Relaxed structures from a DFT study of gaseous TeF6; name: tellurium hexafluoride

They can include metastable forms and fragments. An ion may have rearranged or come apart. Learned potentials proposed many of the starting structures.

The neutral form of TeF6 (6 F and 1 Te atoms, singlet), relaxed in ωB97X-D3(BJ):
7
pbc="F F F"
Te 0 0 0
F 0.979 -0.919 -1.245
F -0.978 0.92 1.245
F 1.513 0.263 0.998
F -0.322 -1.562 0.899
F 0.321 1.562 -0.9
F -1.513 -0.263 -0.998

The cation of TeF6 (6 F and 1 Te atoms, charge +1, doublet), relaxed in ωB97X-D3(BJ):
7
pbc="F F F"
Te 0.153 -0.136 -0.187
F 1.132 -1.018 -1.397
F -1.186 1.061 1.457
F 1.49 0.261 0.961
F -0.364 -1.442 0.951
F 0.222 1.573 -0.771
F -1.446 -0.298 -1.013

The anion of TeF6 (6 F and 1 Te atoms, charge -1, doublet), relaxed in ωB97X-D3(BJ):
7
pbc="F F F"
Te 0 0 0
F 1.056 -1.004 -1.304
F -1.056 1.004 1.304
F 1.606 0.292 1.077
F -0.359 -1.653 0.982
F 0.358 1.653 -0.982
F -1.606 -0.291 -1.077
